Relaxed crystal structures

V6TcSi (Pm-3), relaxed in r2SCAN:
{"group": "Pm-3", "cell": {"a": 4.723}, "sites": [["V", "6f", 0.2502, 0, 0.5], ["Tc", "1a", 0, 0, 0], ["Si", "1b", 0.5, 0.5, 0.5]]}

HfVSi (I4/mmm), relaxed in r2SCAN:
{"group": "I4/mmm", "cell": {"a": 3.662, "c": 14.189}, "sites": [["V", "4c", 0, 0.5, 0], ["Hf", "4e", 0, 0, 0.3228], ["Si", "4e", 0, 0, 0.1265]]}

V3Re4Si (Im-3m), relaxed in r2SCAN:
{"group": "Im-3m", "cell": {"a": 6.011}, "sites": [["Si", "2a", 0, 0, 0], ["V", "6b", 0, 0.5, 0.5], ["Re", "8c", 0.25, 0.25, 0.25]]}

V3Re4Si (R-3m), relaxed in r2SCAN:
{"group": "R-3m", "cell": {"a": 4.25, "c": 20.839}, "sites": [["Si", "3a", 0, 0, 0], ["Re", "6c", 0, 0, 0.1254], ["V", "6c", 0, 0, 0.2515], ["Re", "6c", 0, 0, 0.3764], ["V", "3b", 0, 0, 0.5]]}

V2Re2OsSi (P-3m1), relaxed in r2SCAN:
{"group": "P-3m1", "cell": {"a": 4.239, "c": 5.165}, "sites": [["Si", "1a", 0, 0, 0], ["Os", "1b", 0, 0, 0.5], ["Re", "2d", "1/3", "2/3", 0.1697], ["V", "2d", "1/3", "2/3", 0.6708]]}

V2WOs2Si (P-3m1), relaxed in r2SCAN:
{"group": "P-3m1", "cell": {"a": 4.192, "c": 5.311}, "sites": [["Si", "1a", 0, 0, 0], ["W", "1b", 0, 0, 0.5], ["Os", "2d", "1/3", "2/3", 0.1624], ["V", "2d", "1/3", "2/3", 0.6694]]}

V3Re3OsSi (R-3m), relaxed in r2SCAN:
{"group": "R-3m", "cell": {"a": 8.502, "c": 5.172}, "sites": [["Si", "3a", 0, 0, 0], ["Os", "3b", 0, 0, 0.5], ["V", "9e", 0.5, 0, 0], ["Re", "9d", 0.5, 0, 0.5]]}

V3Re3OsSi (R-3m), relaxed in PBEsol:
{"group": "R-3m", "cell": {"a": 8.472, "c": 5.144}, "sites": [["Si", "3a", 0, 0, 0], ["Os", "3b", 0, 0, 0.5], ["V", "9e", 0.5, 0, 0], ["Re", "9d", 0.5, 0, 0.5]]}

V2WRu2Si (P-3m1), relaxed in r2SCAN:
{"group": "P-3m1", "cell": {"a": 4.176, "c": 5.297}, "sites": [["Si", "1a", 0, 0, 0], ["W", "1b", 0, 0, 0.5], ["Ru", "2d", "1/3", "2/3", 0.1616], ["V", "2d", "1/3", "2/3", 0.6745]]}

V2CrOs2Si (P-3m1), relaxed in r2SCAN:
{"group": "P-3m1", "cell": {"a": 4.12, "c": 5.229}, "sites": [["Si", "1a", 0, 0, 0], ["Cr", "1b", 0, 0, 0.5], ["Os", "2d", "1/3", "2/3", 0.1675], ["V", "2d", "1/3", "2/3", 0.6626]]}

V2Re2OsSi (Cmmm), relaxed in r2SCAN:
{"group": "Cmmm", "cell": {"a": 4.207, "b": 12.695, "c": 3.01}, "sites": [["Si", "2a", 0, 0, 0], ["Os", "2c", 0.5, 0, 0.5], ["V", "4i", 0, 0.333, 0], ["Re", "4j", 0, 0.1656, 0.5]]}

V2WOs2Si (Cmmm), relaxed in r2SCAN:
{"group": "Cmmm", "cell": {"a": 4.278, "b": 12.649, "c": 3.003}, "sites": [["Si", "2a", 0, 0, 0], ["W", "2c", 0.5, 0, 0.5], ["V", "4i", 0, 0.3349, 0], ["Os", "4j", 0, 0.1679, 0.5]]}

V2WOs2Si (P4/mmm), relaxed in PBEsol:
{"group": "P4/mmm", "cell": {"a": 2.986, "c": 8.978}, "sites": [["Si", "1a", 0, 0, 0], ["Os", "2h", 0.5, 0.5, 0.1592], ["V", "2g", 0, 0, 0.3314], ["W", "1d", 0.5, 0.5, 0.5]]}

V2Re2FeSi (Cmmm), relaxed in r2SCAN:
{"group": "Cmmm", "cell": {"a": 4.143, "b": 12.303, "c": 3.043}, "sites": [["Si", "2a", 0, 0, 0], ["Fe", "2c", 0.5, 0, 0.5], ["V", "4i", 0, 0.3393, 0], ["Re", "4j", 0, 0.1637, 0.5]]}

V2Re2RuSi (Cmmm), relaxed in PBEsol:
{"group": "Cmmm", "cell": {"a": 4.177, "b": 12.638, "c": 2.993}, "sites": [["Si", "2a", 0, 0, 0], ["Ru", "2c", 0.5, 0, 0.5], ["V", "4i", 0, 0.3329, 0], ["Re", "4j", 0, 0.1654, 0.5]]}

V2Tc2RuSi (Cmmm), relaxed in PBEsol:
{"group": "Cmmm", "cell": {"a": 4.147, "b": 12.611, "c": 2.979}, "sites": [["Si", "2a", 0, 0, 0], ["Ru", "2c", 0.5, 0, 0.5], ["V", "4i", 0, 0.333, 0], ["Tc", "4j", 0, 0.1653, 0.5]]}

V2Re2RuSi (Cmmm), relaxed in r2SCAN:
{"group": "Cmmm", "cell": {"a": 4.202, "b": 12.654, "c": 3.008}, "sites": [["Si", "2a", 0, 0, 0], ["Ru", "2c", 0.5, 0, 0.5], ["V", "4i", 0, 0.3336, 0], ["Re", "4j", 0, 0.1656, 0.5]]}
